Relaxed structures from a DFT study of CH4 adsorbed on bare MgO(100)

They can include metastable forms and reference structures, such as a clean host or a free molecule. Learned potentials proposed many of the starting structures, and made any amorphous part.

A slab (CH4Mg48O48), relaxed in r2SCAN+rVV10 with the first 32 atoms held:
101
Lattice="11.8655 0 0 0 11.8655 0 0 0 21" pbc="T T F"
O 1.464 1.476 5
O 4.431 1.476 5
O 7.397 1.476 5
O 10.364 1.476 5
Mg 2.948 2.96 5.04
Mg 5.915 2.96 5.04
Mg 8.881 2.96 5.04
Mg 11.847 2.96 5.04
O 1.464 4.442 5
O 4.431 4.442 5
O 7.397 4.442 5
O 10.364 4.442 5
Mg 2.948 5.926 5.04
Mg 5.915 5.926 5.04
Mg 8.881 5.926 5.04
Mg 11.847 5.926 5.04
O 1.464 7.408 5
O 4.431 7.408 5
O 7.397 7.408 5
O 10.364 7.408 5
Mg 2.948 8.892 5.04
Mg 5.915 8.892 5.04
Mg 8.881 8.892 5.04
Mg 11.847 8.892 5.04
O 1.464 10.375 5
O 4.431 10.375 5
O 7.397 10.375 5
O 10.364 10.375 5
Mg 2.948 11.859 5.04
Mg 5.915 11.859 5.04
Mg 8.881 11.859 5.04
Mg 11.847 11.859 5.04
Mg 1.464 1.475 7.122
Mg 4.431 1.476 7.12
Mg 7.397 1.476 7.12
Mg 10.365 1.475 7.122
O 2.948 2.96 7.12
O 5.914 2.959 7.12
O 8.88 2.96 7.12
O 11.847 2.96 7.12
Mg 1.465 4.442 7.12
Mg 4.431 4.443 7.12
Mg 7.397 4.442 7.12
Mg 10.364 4.442 7.12
O 2.948 5.926 7.12
O 5.914 5.926 7.12
O 8.881 5.926 7.12
O 11.847 5.926 7.12
Mg 1.465 7.409 7.12
Mg 4.431 7.409 7.12
Mg 7.397 7.409 7.12
Mg 10.364 7.409 7.12
O 2.948 8.892 7.12
O 5.914 8.892 7.12
O 8.88 8.892 7.12
O 11.847 8.891 7.12
Mg 1.464 10.376 7.122
Mg 4.431 10.375 7.119
Mg 7.397 10.375 7.12
Mg 10.365 10.376 7.122
O 2.948 11.859 7.12
O 5.914 11.858 7.12
O 8.88 11.858 7.12
O 11.847 11.858 7.124
O 1.467 1.479 9.242
O 4.431 1.476 9.241
O 7.397 1.476 9.241
O 10.362 1.478 9.238
Mg 2.948 2.96 9.2
Mg 5.914 2.959 9.201
Mg 8.881 2.959 9.2
Mg 11.846 2.96 9.199
O 1.464 4.443 9.241
O 4.431 4.443 9.241
O 7.397 4.442 9.241
O 10.364 4.443 9.241
Mg 2.948 5.926 9.201
Mg 5.914 5.926 9.201
Mg 8.881 5.925 9.201
Mg 11.847 5.926 9.201
O 1.465 7.408 9.241
O 4.431 7.409 9.241
O 7.397 7.409 9.241
O 10.364 7.408 9.241
Mg 2.948 8.892 9.2
Mg 5.914 8.892 9.2
Mg 8.88 8.891 9.2
Mg 11.848 8.891 9.198
O 1.466 10.374 9.239
O 4.431 10.375 9.241
O 7.397 10.375 9.241
O 10.361 10.372 9.242
Mg 2.949 11.857 9.198
Mg 5.914 11.858 9.2
Mg 8.88 11.86 9.199
Mg 11.846 11.859 9.217
H 0.615 0.622 11.641
H 11.218 11.208 11.638
C 11.752 0.078 12.244
H 11.034 0.784 12.657
H 0.407 11.427 13.047

A slab (CH4Mg48O48), relaxed in r2SCAN+rVV10 with the first 32 atoms held:
101
Lattice="11.8655 0 0 0 11.8655 0 0 0 21" pbc="T T F"
O 1.464 1.476 5
O 4.431 1.476 5
O 7.397 1.476 5
O 10.364 1.476 5
Mg 2.948 2.96 5.04
Mg 5.915 2.96 5.04
Mg 8.881 2.96 5.04
Mg 11.847 2.96 5.04
O 1.464 4.442 5
O 4.431 4.442 5
O 7.397 4.442 5
O 10.364 4.442 5
Mg 2.948 5.926 5.04
Mg 5.915 5.926 5.04
Mg 8.881 5.926 5.04
Mg 11.847 5.926 5.04
O 1.464 7.408 5
O 4.431 7.408 5
O 7.397 7.408 5
O 10.364 7.408 5
Mg 2.948 8.892 5.04
Mg 5.915 8.892 5.04
Mg 8.881 8.892 5.04
Mg 11.847 8.892 5.04
O 1.464 10.375 5
O 4.431 10.375 5
O 7.397 10.375 5
O 10.364 10.375 5
Mg 2.948 11.859 5.04
Mg 5.915 11.859 5.04
Mg 8.881 11.859 5.04
Mg 11.847 11.859 5.04
Mg 1.464 1.475 7.121
Mg 4.431 1.476 7.12
Mg 7.397 1.476 7.12
Mg 10.365 1.475 7.122
O 2.948 2.96 7.12
O 5.914 2.959 7.12
O 8.88 2.96 7.12
O 11.847 2.96 7.12
Mg 1.465 4.442 7.12
Mg 4.431 4.443 7.12
Mg 7.398 4.442 7.12
Mg 10.364 4.442 7.12
O 2.948 5.926 7.12
O 5.914 5.926 7.12
O 8.881 5.926 7.12
O 11.847 5.926 7.12
Mg 1.465 7.409 7.12
Mg 4.431 7.409 7.12
Mg 7.397 7.409 7.12
Mg 10.364 7.409 7.12
O 2.948 8.891 7.119
O 5.914 8.892 7.12
O 8.88 8.892 7.12
O 11.847 8.891 7.12
Mg 1.464 10.376 7.121
Mg 4.431 10.375 7.119
Mg 7.397 10.375 7.12
Mg 10.365 10.376 7.122
O 2.948 11.859 7.12
O 5.914 11.858 7.12
O 8.88 11.858 7.12
O 11.847 11.858 7.124
O 1.468 1.479 9.242
O 4.431 1.476 9.241
O 7.397 1.476 9.241
O 10.363 1.477 9.239
Mg 2.949 2.96 9.2
Mg 5.915 2.959 9.201
Mg 8.881 2.959 9.2
Mg 11.846 2.96 9.199
O 1.465 4.443 9.241
O 4.431 4.443 9.241
O 7.397 4.442 9.241
O 10.364 4.443 9.241
Mg 2.948 5.926 9.201
Mg 5.914 5.926 9.201
Mg 8.881 5.925 9.201
Mg 11.847 5.926 9.201
O 1.465 7.408 9.241
O 4.431 7.409 9.241
O 7.397 7.409 9.241
O 10.364 7.408 9.241
Mg 2.948 8.892 9.2
Mg 5.914 8.892 9.2
Mg 8.88 8.891 9.2
Mg 11.848 8.891 9.199
O 1.467 10.373 9.238
O 4.432 10.375 9.241
O 7.397 10.375 9.241
O 10.361 10.372 9.242
Mg 2.949 11.857 9.199
Mg 5.914 11.858 9.2
Mg 8.88 11.86 9.199
Mg 11.848 11.858 9.217
H 0.637 0.62 11.621
H 11.23 11.214 11.626
C 0.066 11.787 12.236
H 0.754 11.099 12.723
H 11.373 0.483 12.983
